Relaxed structures from a DFT study of EtI adsorbed on bare Cu2O(111)

They can include metastable forms and reference structures, such as a clean host or a free molecule. Learned potentials proposed many of the starting structures, and made any amorphous part.

A slab (C2Cu64H5IO32), relaxed in r2SCAN+rVV10 with the first 48 atoms held:
104
Lattice="11.9648 0 0 -5.9824 10.3618 0 0 0 30" pbc="T T F"
O 3.5 1.739 5
O 9.482 1.739 5
O 0.509 6.92 5
O 6.491 6.92 5
Cu -1.04 2.603 5.627
Cu 4.942 2.603 5.627
Cu -4.031 7.784 5.627
Cu 1.951 7.784 5.627
Cu 3.378 0.077 5.687
Cu 9.361 0.077 5.687
Cu 2.124 2.662 5.716
Cu 8.107 2.662 5.716
Cu 0.387 5.258 5.687
Cu 6.369 5.258 5.687
Cu -0.867 7.843 5.716
Cu 5.116 7.843 5.716
O 0.505 3.472 6.111
O 6.487 3.472 6.111
O -2.486 8.653 6.111
O 3.496 8.653 6.111
Cu -2.011 4.684 6.224
Cu 3.971 4.684 6.224
Cu -5.002 9.865 6.224
Cu 0.98 9.865 6.224
O -0.15 0.395 7.472
O 5.833 0.395 7.472
O -3.141 5.576 7.472
O 2.841 5.576 7.472
Cu 0.05 3.676 7.914
Cu 6.032 3.676 7.914
Cu -2.941 8.857 7.914
Cu 3.041 8.857 7.914
Cu 1.334 1.229 8.211
Cu 4.325 1.218 8.158
Cu 7.316 1.229 8.211
Cu 10.307 1.218 8.158
Cu -1.658 6.41 8.211
Cu 1.334 6.399 8.158
Cu 4.325 6.41 8.211
Cu 7.316 6.399 8.158
Cu 2.772 3.872 8.253
Cu 8.754 3.872 8.253
Cu -0.219 9.053 8.253
Cu 5.763 9.053 8.253
O 2.842 2.11 8.836
O 8.824 2.11 8.836
O -0.149 7.291 8.836
O 5.833 7.291 8.836
O 5.62 3.878 9.719
O -3.21 8.949 9.748
O 2.641 9.166 9.705
O -0.209 3.807 9.751
Cu 7.223 4.66 10.256
Cu 1.265 4.798 10.309
Cu 4.251 9.891 10.281
Cu -0.174 2.064 10.374
Cu -1.71 4.635 10.444
Cu 4.174 4.827 10.387
Cu -3.163 7.209 10.384
Cu 2.639 7.471 10.436
Cu -4.695 9.812 10.437
Cu 1.154 10 10.435
Cu 5.608 2.187 10.47
Cu -1.764 9.878 10.454
Cu 2.684 1.979 10.664
Cu 8.547 2.266 10.655
Cu -0.24 7.192 10.666
Cu 5.549 7.421 10.66
O 11.752 0.332 11.031
O 8.73 5.475 11.033
O 2.71 5.744 11.056
O 5.649 0.474 11.165
Cu 10.56 0.775 12.428
Cu 7.477 5.878 12.393
O 2.529 1.866 12.505
O 8.183 2.566 12.46
O -0.295 7.086 12.506
O 5.183 7.667 12.475
Cu 2.171 4.851 12.636
Cu 2.606 0.043 12.793
Cu 6.63 3.505 12.828
Cu -1.913 7.953 12.77
Cu 1.025 8.331 12.843
Cu 8.218 0.784 12.934
Cu 0.977 2.77 12.939
Cu 3.86 3.082 12.906
Cu 9.91 3.075 12.876
Cu -0.283 5.279 12.881
Cu 6.913 8.181 12.854
Cu 3.725 8.725 12.874
Cu 5.275 0.052 12.955
Cu 5.15 5.881 12.951
O -3.43 8.706 13.414
O -0.484 3.617 13.568
O 5.121 4.189 13.564
O 2.234 9.469 13.579
H 7.185 2.374 15.099
I 4.887 0.096 15.37
H 1.534 10.285 15.635
C 7.177 2.026 16.136
C 6.859 0.56 16.226
H 8.18 2.189 16.544
H 6.472 2.641 16.694
H 6.763 0.189 17.244

A slab (C2Cu64H5IO32), relaxed in r2SCAN+rVV10 with the first 48 atoms held:
104
Lattice="11.9648 0 0 -5.9824 10.3618 0 0 0 30" pbc="T T F"
O 3.5 1.739 5
O 9.482 1.739 5
O 0.509 6.92 5
O 6.491 6.92 5
Cu -1.04 2.603 5.627
Cu 4.942 2.603 5.627
Cu -4.031 7.784 5.627
Cu 1.951 7.784 5.627
Cu 3.378 0.077 5.687
Cu 9.361 0.077 5.687
Cu 2.124 2.662 5.716
Cu 8.107 2.662 5.716
Cu 0.387 5.258 5.687
Cu 6.369 5.258 5.687
Cu -0.867 7.843 5.716
Cu 5.116 7.843 5.716
O 0.505 3.472 6.111
O 6.487 3.472 6.111
O -2.486 8.653 6.111
O 3.496 8.653 6.111
Cu -2.011 4.684 6.224
Cu 3.971 4.684 6.224
Cu -5.002 9.865 6.224
Cu 0.98 9.865 6.224
O -0.15 0.395 7.472
O 5.833 0.395 7.472
O -3.141 5.576 7.472
O 2.841 5.576 7.472
Cu 0.05 3.676 7.914
Cu 6.032 3.676 7.914
Cu -2.941 8.857 7.914
Cu 3.041 8.857 7.914
Cu 1.334 1.229 8.211
Cu 4.325 1.218 8.158
Cu 7.316 1.229 8.211
Cu 10.307 1.218 8.158
Cu -1.658 6.41 8.211
Cu 1.334 6.399 8.158
Cu 4.325 6.41 8.211
Cu 7.316 6.399 8.158
Cu 2.772 3.872 8.253
Cu 8.754 3.872 8.253
Cu -0.219 9.053 8.253
Cu 5.763 9.053 8.253
O 2.842 2.11 8.836
O 8.824 2.11 8.836
O -0.149 7.291 8.836
O 5.833 7.291 8.836
O 5.706 3.897 9.735
O -3.243 8.93 9.747
O 2.674 9.096 9.721
O -0.173 3.7 9.753
Cu 1.27 4.73 10.304
Cu 7.3 4.667 10.308
Cu -1.754 9.915 10.276
Cu -0.188 1.981 10.444
Cu 4.223 4.798 10.381
Cu -3.162 7.194 10.391
Cu 2.691 7.389 10.436
Cu 4.209 9.859 10.434
Cu 1.203 9.995 10.395
Cu 5.689 2.192 10.454
Cu -1.654 4.547 10.45
Cu -4.734 9.759 10.461
Cu 2.802 1.842 10.662
Cu 8.674 2.149 10.661
Cu -0.228 7.035 10.663
Cu 5.614 7.275 10.662
O -3.128 5.462 11.043
O 2.721 5.655 11.046
O 11.73 0.264 11.138
O 5.676 0.46 11.07
O 2.864 1.473 12.489
O 8.537 2.217 12.498
Cu 2.492 4.442 12.474
O -0.247 6.71 12.497
O 5.378 7.284 12.498
Cu -0.663 9.609 12.478
Cu 7.786 5.512 12.612
Cu 8.501 0.389 12.783
Cu 10.283 2.726 12.819
Cu 3.838 8.27 12.785
Cu 4.172 2.718 12.885
Cu 6.976 3.14 12.863
Cu -0.037 4.917 12.884
Cu 5.399 5.49 12.94
Cu 7.089 7.84 12.92
Cu 1.066 7.952 12.863
Cu -3.123 10.039 12.907
Cu 11.226 0.193 12.95
Cu 1.347 2.4 12.966
Cu -1.811 7.571 12.979
O 2.348 9.073 13.442
O -0.116 3.245 13.564
O 5.443 3.801 13.562
O -3.296 8.379 13.604
H 9.322 2.064 15.167
I 5.629 10.141 15.338
H 2.992 9.938 15.473
C 9.6 0.161 16.147
C 9.285 1.63 16.169
H 8.265 1.759 16.547
H 9.963 2.191 16.812
H 3.67 10.065 17.132

A slab (C2Cu64H5IO32), relaxed in r2SCAN+rVV10 with the first 48 atoms held:
104
Lattice="11.9648 0 0 -5.9824 10.3618 0 0 0 30" pbc="T T F"
O 3.5 1.739 5
O 9.482 1.739 5
O 0.509 6.92 5
O 6.491 6.92 5
Cu -1.04 2.603 5.627
Cu 4.942 2.603 5.627
Cu -4.031 7.784 5.627
Cu 1.951 7.784 5.627
Cu 3.378 0.077 5.687
Cu 9.361 0.077 5.687
Cu 2.124 2.662 5.716
Cu 8.107 2.662 5.716
Cu 0.387 5.258 5.687
Cu 6.369 5.258 5.687
Cu -0.867 7.843 5.716
Cu 5.116 7.843 5.716
O 0.505 3.472 6.111
O 6.487 3.472 6.111
O -2.486 8.653 6.111
O 3.496 8.653 6.111
Cu -2.011 4.684 6.224
Cu 3.971 4.684 6.224
Cu -5.002 9.865 6.224
Cu 0.98 9.865 6.224
O -0.15 0.395 7.472
O 5.833 0.395 7.472
O -3.141 5.576 7.472
O 2.841 5.576 7.472
Cu 0.05 3.676 7.914
Cu 6.032 3.676 7.914
Cu -2.941 8.857 7.914
Cu 3.041 8.857 7.914
Cu 1.334 1.229 8.211
Cu 4.325 1.218 8.158
Cu 7.316 1.229 8.211
Cu 10.307 1.218 8.158
Cu -1.658 6.41 8.211
Cu 1.334 6.399 8.158
Cu 4.325 6.41 8.211
Cu 7.316 6.399 8.158
Cu 2.772 3.872 8.253
Cu 8.754 3.872 8.253
Cu -0.219 9.053 8.253
Cu 5.763 9.053 8.253
O 2.842 2.11 8.836
O 8.824 2.11 8.836
O -0.149 7.291 8.836
O 5.833 7.291 8.836
O -0.325 3.683 9.732
O 5.77 3.909 9.742
O 2.76 8.92 9.75
O -3.167 9.103 9.741
Cu -1.738 4.733 10.311
Cu 4.183 4.675 10.327
Cu 1.295 9.922 10.291
Cu 5.819 2.198 10.45
Cu 1.171 4.515 10.438
Cu 7.272 4.794 10.374
Cu 2.699 7.182 10.396
Cu -3.148 7.388 10.437
Cu -1.673 9.993 10.387
Cu -0.272 1.972 10.452
Cu 4.258 9.738 10.474
Cu -4.693 9.873 10.457
Cu 8.75 1.835 10.66
Cu 2.895 2.144 10.668
Cu -0.199 7.023 10.662
Cu 5.936 7.291 10.667
O 2.633 5.45 11.047
O -3.193 5.654 11.046
O 5.822 0.464 11.057
O 11.712 0.258 11.168
O 8.624 1.469 12.484
O 2.974 2.21 12.509
Cu 8.999 4.439 12.475
O -0.254 6.684 12.492
O 6.077 7.295 12.509
Cu 0.147 9.593 12.462
Cu 3.67 5.498 12.63
Cu 3.022 0.379 12.799
Cu 1.232 2.754 12.8
Cu -4.344 8.278 12.77
Cu 7.321 2.717 12.878
Cu 4.526 3.143 12.874
Cu -0.452 4.893 12.89
Cu 6.069 5.494 12.932
Cu 4.358 7.844 12.9
Cu -1.566 7.924 12.856
Cu 2.615 10.031 12.896
Cu 0.299 0.2 12.966
Cu 10.144 2.392 12.965
Cu 1.303 7.555 12.973
O -2.842 9.049 13.436
O -0.348 3.221 13.566
O 6.062 3.809 13.562
O 2.782 8.371 13.595
H 5.919 7.526 15.144
I 0.169 0.392 15.408
H -3.935 8.889 15.461
C 6.281 7.759 16.148
C -4.781 8.962 16.145
H 6.854 6.895 16.5
H 5.419 7.889 16.802
H -4.455 9.27 17.135

A slab (C2Cu64H5IO32), relaxed in r2SCAN+rVV10 with the first 48 atoms held:
104
Lattice="11.9648 0 0 -5.9824 10.3618 0 0 0 30" pbc="T T F"
O 3.5 1.739 5
O 9.482 1.739 5
O 0.509 6.92 5
O 6.491 6.92 5
Cu -1.04 2.603 5.627
Cu 4.942 2.603 5.627
Cu -4.031 7.784 5.627
Cu 1.951 7.784 5.627
Cu 3.378 0.077 5.687
Cu 9.361 0.077 5.687
Cu 2.124 2.662 5.716
Cu 8.107 2.662 5.716
Cu 0.387 5.258 5.687
Cu 6.369 5.258 5.687
Cu -0.867 7.843 5.716
Cu 5.116 7.843 5.716
O 0.505 3.472 6.111
O 6.487 3.472 6.111
O -2.486 8.653 6.111
O 3.496 8.653 6.111
Cu -2.011 4.684 6.224
Cu 3.971 4.684 6.224
Cu -5.002 9.865 6.224
Cu 0.98 9.865 6.224
O -0.15 0.395 7.472
O 5.833 0.395 7.472
O -3.141 5.576 7.472
O 2.841 5.576 7.472
Cu 0.05 3.676 7.914
Cu 6.032 3.676 7.914
Cu -2.941 8.857 7.914
Cu 3.041 8.857 7.914
Cu 1.334 1.229 8.211
Cu 4.325 1.218 8.158
Cu 7.316 1.229 8.211
Cu 10.307 1.218 8.158
Cu -1.658 6.41 8.211
Cu 1.334 6.399 8.158
Cu 4.325 6.41 8.211
Cu 7.316 6.399 8.158
Cu 2.772 3.872 8.253
Cu 8.754 3.872 8.253
Cu -0.219 9.053 8.253
Cu 5.763 9.053 8.253
O 2.842 2.11 8.836
O 8.824 2.11 8.836
O -0.149 7.291 8.836
O 5.833 7.291 8.836
O -0.323 3.683 9.732
O 5.771 3.909 9.742
O 2.761 8.92 9.75
O -3.167 9.105 9.74
Cu -1.736 4.734 10.311
Cu 4.185 4.675 10.327
Cu 1.296 9.922 10.29
Cu 5.82 2.199 10.45
Cu 1.172 4.515 10.438
Cu 7.274 4.795 10.374
Cu 2.699 7.183 10.395
Cu -3.147 7.39 10.436
Cu -1.673 9.994 10.387
Cu -0.272 1.972 10.453
Cu 4.259 9.739 10.474
Cu -4.693 9.874 10.457
Cu 8.75 1.836 10.66
Cu 2.895 2.147 10.668
Cu -0.194 7.024 10.662
Cu 5.94 7.294 10.667
O 2.635 5.45 11.047
O -3.191 5.656 11.045
O 5.823 0.464 11.057
O 11.712 0.259 11.169
O 8.624 1.473 12.484
O 2.972 2.216 12.509
Cu 9.001 4.444 12.477
O -0.244 6.69 12.492
O 6.085 7.301 12.51
Cu 0.156 9.6 12.465
Cu 3.674 5.509 12.627
Cu 3.025 0.386 12.798
Cu 1.23 2.758 12.8
Cu -4.336 8.285 12.77
Cu 7.321 2.723 12.877
Cu 4.525 3.149 12.872
Cu -0.45 4.9 12.89
Cu 6.074 5.5 12.931
Cu -1.557 7.93 12.855
Cu 4.368 7.85 12.906
Cu 2.622 10.036 12.899
Cu 0.303 0.204 12.967
Cu 10.143 2.397 12.965
Cu 1.313 7.561 12.974
O -2.833 9.056 13.434
O -0.35 3.228 13.565
O 6.062 3.814 13.56
O 2.791 8.377 13.599
H 6.054 7.516 15.126
I 0.167 0.391 15.41
H -3.867 8.962 15.472
C 6.391 7.76 16.136
C -4.721 8.999 16.148
H 6.994 6.919 16.494
H 5.516 7.852 16.779
H -4.417 9.315 17.144

A slab (C2Cu64H5IO32), relaxed in r2SCAN+rVV10 with the first 48 atoms held:
104
Lattice="11.9648 0 0 -5.9824 10.3618 0 0 0 30" pbc="T T F"
O 3.5 1.739 5
O 9.482 1.739 5
O 0.509 6.92 5
O 6.491 6.92 5
Cu -1.04 2.603 5.627
Cu 4.942 2.603 5.627
Cu -4.031 7.784 5.627
Cu 1.951 7.784 5.627
Cu 3.378 0.077 5.687
Cu 9.361 0.077 5.687
Cu 2.124 2.662 5.716
Cu 8.107 2.662 5.716
Cu 0.387 5.258 5.687
Cu 6.369 5.258 5.687
Cu -0.867 7.843 5.716
Cu 5.116 7.843 5.716
O 0.505 3.472 6.111
O 6.487 3.472 6.111
O -2.486 8.653 6.111
O 3.496 8.653 6.111
Cu -2.011 4.684 6.224
Cu 3.971 4.684 6.224
Cu -5.002 9.865 6.224
Cu 0.98 9.865 6.224
O -0.15 0.395 7.472
O 5.833 0.395 7.472
O -3.141 5.576 7.472
O 2.841 5.576 7.472
Cu 0.05 3.676 7.914
Cu 6.032 3.676 7.914
Cu -2.941 8.857 7.914
Cu 3.041 8.857 7.914
Cu 1.334 1.229 8.211
Cu 4.325 1.218 8.158
Cu 7.316 1.229 8.211
Cu 10.307 1.218 8.158
Cu -1.658 6.41 8.211
Cu 1.334 6.399 8.158
Cu 4.325 6.41 8.211
Cu 7.316 6.399 8.158
Cu 2.772 3.872 8.253
Cu 8.754 3.872 8.253
Cu -0.219 9.053 8.253
Cu 5.763 9.053 8.253
O 2.842 2.11 8.836
O 8.824 2.11 8.836
O -0.149 7.291 8.836
O 5.833 7.291 8.836
O 5.706 3.895 9.735
O -3.243 8.93 9.747
O 2.675 9.094 9.722
O -0.174 3.699 9.753
Cu 1.27 4.729 10.303
Cu 7.3 4.666 10.308
Cu -1.754 9.915 10.276
Cu -0.187 1.98 10.444
Cu -1.654 4.546 10.449
Cu 4.224 4.797 10.382
Cu -3.162 7.193 10.391
Cu 2.692 7.387 10.436
Cu 4.21 9.858 10.435
Cu 1.204 9.993 10.395
Cu 5.689 2.19 10.454
Cu -4.734 9.758 10.461
Cu 2.802 1.841 10.662
Cu 8.676 2.147 10.661
Cu -0.228 7.032 10.663
Cu 5.615 7.273 10.662
O -3.128 5.461 11.043
O 2.721 5.653 11.046
O 11.731 0.263 11.139
O 5.677 0.458 11.07
O 2.865 1.471 12.489
O 8.539 2.212 12.499
Cu 2.492 4.437 12.472
O -0.247 6.704 12.496
O 5.382 7.28 12.498
Cu -0.661 9.603 12.475
Cu 7.79 5.506 12.614
Cu 8.504 0.383 12.782
Cu 10.283 2.722 12.824
Cu 3.841 8.264 12.784
Cu 4.174 2.715 12.885
Cu 6.979 3.136 12.863
Cu -0.037 4.911 12.885
Cu 5.403 5.486 12.939
Cu 7.093 7.835 12.919
Cu 1.068 7.946 12.861
Cu -3.121 10.036 12.906
Cu 11.228 0.19 12.952
Cu 1.347 2.396 12.967
Cu -1.809 7.566 12.979
O 2.35 9.066 13.439
O -0.116 3.241 13.567
O 5.445 3.797 13.562
O -3.293 8.376 13.604
H 9.268 1.987 15.176
I 5.643 10.133 15.337
H 3.012 9.854 15.477
C 9.606 0.092 16.151
C 9.247 1.551 16.178
H 8.225 1.648 16.559
H 9.911 2.13 16.82
H 3.692 9.995 17.135

A slab (C2Cu64H5IO32), relaxed in r2SCAN+rVV10 with the first 48 atoms held:
104
Lattice="11.9648 0 0 -5.9824 10.3618 0 0 0 30" pbc="T T F"
O 3.5 1.739 5
O 9.482 1.739 5
O 0.509 6.92 5
O 6.491 6.92 5
Cu -1.04 2.603 5.627
Cu 4.942 2.603 5.627
Cu -4.031 7.784 5.627
Cu 1.951 7.784 5.627
Cu 3.378 0.077 5.687
Cu 9.361 0.077 5.687
Cu 2.124 2.662 5.716
Cu 8.107 2.662 5.716
Cu 0.387 5.258 5.687
Cu 6.369 5.258 5.687
Cu -0.867 7.843 5.716
Cu 5.116 7.843 5.716
O 0.505 3.472 6.111
O 6.487 3.472 6.111
O -2.486 8.653 6.111
O 3.496 8.653 6.111
Cu -2.011 4.684 6.224
Cu 3.971 4.684 6.224
Cu -5.002 9.865 6.224
Cu 0.98 9.865 6.224
O -0.15 0.395 7.472
O 5.833 0.395 7.472
O -3.141 5.576 7.472
O 2.841 5.576 7.472
Cu 0.05 3.676 7.914
Cu 6.032 3.676 7.914
Cu -2.941 8.857 7.914
Cu 3.041 8.857 7.914
Cu 1.334 1.229 8.211
Cu 4.325 1.218 8.158
Cu 7.316 1.229 8.211
Cu 10.307 1.218 8.158
Cu -1.658 6.41 8.211
Cu 1.334 6.399 8.158
Cu 4.325 6.41 8.211
Cu 7.316 6.399 8.158
Cu 2.772 3.872 8.253
Cu 8.754 3.872 8.253
Cu -0.219 9.053 8.253
Cu 5.763 9.053 8.253
O 2.842 2.11 8.836
O 8.824 2.11 8.836
O -0.149 7.291 8.836
O 5.833 7.291 8.836
O 5.707 3.899 9.734
O -3.255 8.924 9.744
O 2.686 9.097 9.724
O -0.177 3.691 9.754
Cu 1.268 4.72 10.304
Cu 7.301 4.669 10.307
Cu -1.766 9.909 10.273
Cu 5.687 2.192 10.447
Cu 4.223 4.798 10.38
Cu -3.165 7.189 10.388
Cu 2.696 7.386 10.43
Cu 4.218 9.863 10.445
Cu 1.21 9.999 10.39
Cu -0.193 1.976 10.454
Cu -1.658 4.538 10.451
Cu -4.738 9.752 10.476
Cu 2.801 1.841 10.658
Cu 8.669 2.144 10.664
Cu -0.221 7.026 10.662
Cu 5.619 7.274 10.663
O -3.127 5.46 11.048
O 2.717 5.651 11.04
O 5.668 0.456 11.05
O 11.736 0.265 11.167
O 2.853 1.471 12.48
O 8.512 2.215 12.5
Cu 2.493 4.449 12.481
O -0.23 6.685 12.493
O 5.39 7.274 12.502
Cu -0.627 9.587 12.453
Cu 7.785 5.488 12.618
Cu 8.447 0.382 12.772
Cu 10.251 2.736 12.839
Cu 3.848 8.249 12.789
Cu 1.329 2.398 12.94
Cu 4.157 2.715 12.888
Cu 6.955 3.135 12.874
Cu -0.032 4.895 12.894
Cu 5.396 5.481 12.948
Cu 7.104 7.828 12.912
Cu 1.083 7.924 12.865
Cu -3.104 10.021 12.853
Cu 11.19 0.19 12.96
Cu -1.791 7.553 12.962
O 2.357 9.057 13.424
O -0.131 3.227 13.581
O 5.422 3.794 13.577
O -3.275 8.369 13.575
H 2.196 0.649 15.129
I 5.036 10.226 15.383
H 0.26 2.21 15.607
C 1.882 0.846 16.159
C 0.462 1.333 16.221
H 2.536 1.628 16.558
H -3.945 10.298 16.738
H 0.086 1.469 17.233

A slab (C2Cu64H5IO32), relaxed in r2SCAN+rVV10 with the first 48 atoms held:
104
Lattice="11.9648 0 0 -5.9824 10.3618 0 0 0 30" pbc="T T F"
O 3.5 1.739 5
O 9.482 1.739 5
O 0.509 6.92 5
O 6.491 6.92 5
Cu -1.04 2.603 5.627
Cu 4.942 2.603 5.627
Cu -4.031 7.784 5.627
Cu 1.951 7.784 5.627
Cu 3.378 0.077 5.687
Cu 9.361 0.077 5.687
Cu 2.124 2.662 5.716
Cu 8.107 2.662 5.716
Cu 0.387 5.258 5.687
Cu 6.369 5.258 5.687
Cu -0.867 7.843 5.716
Cu 5.116 7.843 5.716
O 0.505 3.472 6.111
O 6.487 3.472 6.111
O -2.486 8.653 6.111
O 3.496 8.653 6.111
Cu -2.011 4.684 6.224
Cu 3.971 4.684 6.224
Cu -5.002 9.865 6.224
Cu 0.98 9.865 6.224
O -0.15 0.395 7.472
O 5.833 0.395 7.472
O -3.141 5.576 7.472
O 2.841 5.576 7.472
Cu 0.05 3.676 7.914
Cu 6.032 3.676 7.914
Cu -2.941 8.857 7.914
Cu 3.041 8.857 7.914
Cu 1.334 1.229 8.211
Cu 4.325 1.218 8.158
Cu 7.316 1.229 8.211
Cu 10.307 1.218 8.158
Cu -1.658 6.41 8.211
Cu 1.334 6.399 8.158
Cu 4.325 6.41 8.211
Cu 7.316 6.399 8.158
Cu 2.772 3.872 8.253
Cu 8.754 3.872 8.253
Cu -0.219 9.053 8.253
Cu 5.763 9.053 8.253
O 2.842 2.11 8.836
O 8.824 2.11 8.836
O -0.149 7.291 8.836
O 5.833 7.291 8.836
O 5.706 3.906 9.734
O -3.249 8.931 9.745
O 2.675 9.101 9.721
O -0.171 3.685 9.755
Cu 1.27 4.723 10.303
Cu 7.303 4.672 10.307
Cu -1.761 9.915 10.277
Cu 5.688 2.2 10.449
Cu 4.222 4.804 10.381
Cu -3.16 7.195 10.388
Cu 2.689 7.392 10.429
Cu 4.21 9.861 10.437
Cu 1.203 10.002 10.394
Cu -0.192 1.969 10.457
Cu -1.65 4.536 10.455
Cu -4.736 9.754 10.477
Cu 2.8 1.845 10.662
Cu 8.666 2.148 10.663
Cu -0.222 7.032 10.662
Cu 5.62 7.285 10.659
O -3.122 5.463 11.039
O 2.718 5.66 11.041
O 5.669 0.466 11.057
O 11.728 0.253 11.163
O 2.863 1.486 12.49
O 8.511 2.225 12.5
Cu 2.489 4.461 12.482
O -0.233 6.707 12.494
O 5.392 7.306 12.496
Cu -0.639 9.615 12.471
Cu 7.792 5.518 12.61
Cu 8.461 0.397 12.799
Cu 10.253 2.769 12.802
Cu 3.854 8.294 12.765
Cu 4.165 2.735 12.888
Cu 6.96 3.156 12.867
Cu -0.029 4.917 12.89
Cu 5.401 5.507 12.931
Cu 1.079 7.947 12.865
Cu 7.108 7.862 12.898
Cu -3.105 10.048 12.897
Cu 11.183 0.215 12.963
Cu 1.342 2.412 12.96
Cu -1.795 7.574 12.967
O 2.359 9.069 13.443
O -0.13 3.243 13.56
O 5.428 3.824 13.566
O -3.278 8.386 13.589
H 5.504 7.544 15.12
I 11.328 0.415 15.404
H 3.431 8.952 15.47
C 5.161 7.78 16.129
C 4.286 9.003 16.144
H 4.573 6.928 16.485
H 6.035 7.887 16.772
H 3.978 9.312 17.141

A slab (C2Cu64H5IO32), relaxed in r2SCAN+rVV10 with the first 48 atoms held:
104
Lattice="11.9648 0 0 -5.9824 10.3618 0 0 0 30" pbc="T T F"
O 3.5 1.739 5
O 9.482 1.739 5
O 0.509 6.92 5
O 6.491 6.92 5
Cu -1.04 2.603 5.627
Cu 4.942 2.603 5.627
Cu -4.031 7.784 5.627
Cu 1.951 7.784 5.627
Cu 3.378 0.077 5.687
Cu 9.361 0.077 5.687
Cu 2.124 2.662 5.716
Cu 8.107 2.662 5.716
Cu 0.387 5.258 5.687
Cu 6.369 5.258 5.687
Cu -0.867 7.843 5.716
Cu 5.116 7.843 5.716
O 0.505 3.472 6.111
O 6.487 3.472 6.111
O -2.486 8.653 6.111
O 3.496 8.653 6.111
Cu -2.011 4.684 6.224
Cu 3.971 4.684 6.224
Cu -5.002 9.865 6.224
Cu 0.98 9.865 6.224
O -0.15 0.395 7.472
O 5.833 0.395 7.472
O -3.141 5.576 7.472
O 2.841 5.576 7.472
Cu 0.05 3.676 7.914
Cu 6.032 3.676 7.914
Cu -2.941 8.857 7.914
Cu 3.041 8.857 7.914
Cu 1.334 1.229 8.211
Cu 4.325 1.218 8.158
Cu 7.316 1.229 8.211
Cu 10.307 1.218 8.158
Cu -1.658 6.41 8.211
Cu 1.334 6.399 8.158
Cu 4.325 6.41 8.211
Cu 7.316 6.399 8.158
Cu 2.772 3.872 8.253
Cu 8.754 3.872 8.253
Cu -0.219 9.053 8.253
Cu 5.763 9.053 8.253
O 2.842 2.11 8.836
O 8.824 2.11 8.836
O -0.149 7.291 8.836
O 5.833 7.291 8.836
O 5.71 3.904 9.735
O -3.242 8.932 9.747
O 2.667 9.097 9.718
O -0.172 3.684 9.756
Cu 1.268 4.722 10.306
Cu 7.306 4.672 10.306
Cu -1.755 9.917 10.282
Cu 4.224 4.8 10.38
Cu -3.158 7.197 10.39
Cu 2.687 7.389 10.431
Cu 4.202 9.856 10.432
Cu 1.201 10.002 10.398
Cu -0.189 1.966 10.456
Cu 5.69 2.199 10.451
Cu -1.648 4.543 10.451
Cu -4.733 9.755 10.467
Cu 2.799 1.843 10.662
Cu 8.681 2.147 10.664
Cu -0.22 7.034 10.663
Cu 5.615 7.27 10.657
O -3.12 5.465 11.042
O 2.719 5.655 11.041
O 11.724 0.245 11.147
O 5.671 0.469 11.068
O 2.859 1.478 12.488
O 8.54 2.224 12.502
Cu 2.5 4.449 12.476
O -0.23 6.716 12.498
O 5.39 7.273 12.493
Cu -0.64 9.617 12.481
Cu 7.798 5.492 12.615
Cu 8.494 0.399 12.802
Cu 10.275 2.739 12.85
Cu 3.866 8.286 12.76
Cu 4.169 2.718 12.891
Cu 6.978 3.138 12.878
Cu -0.033 4.923 12.896
Cu 5.408 5.477 12.936
Cu 7.103 7.839 12.876
Cu 1.087 7.957 12.857
Cu -3.112 10.038 12.897
Cu 11.258 0.19 12.97
Cu 1.346 2.415 12.967
Cu -1.796 7.574 12.973
O 2.376 9.071 13.425
O -0.117 3.255 13.585
O 5.441 3.795 13.575
O -3.292 8.374 13.591
H 4.556 7.679 15.091
I 11.628 0.362 15.391
H 6.973 8.42 15.424
C 4.982 7.784 16.091
C 6.165 8.71 16.095
H 5.315 6.792 16.414
H 4.194 8.121 16.764
H 6.561 8.914 17.088
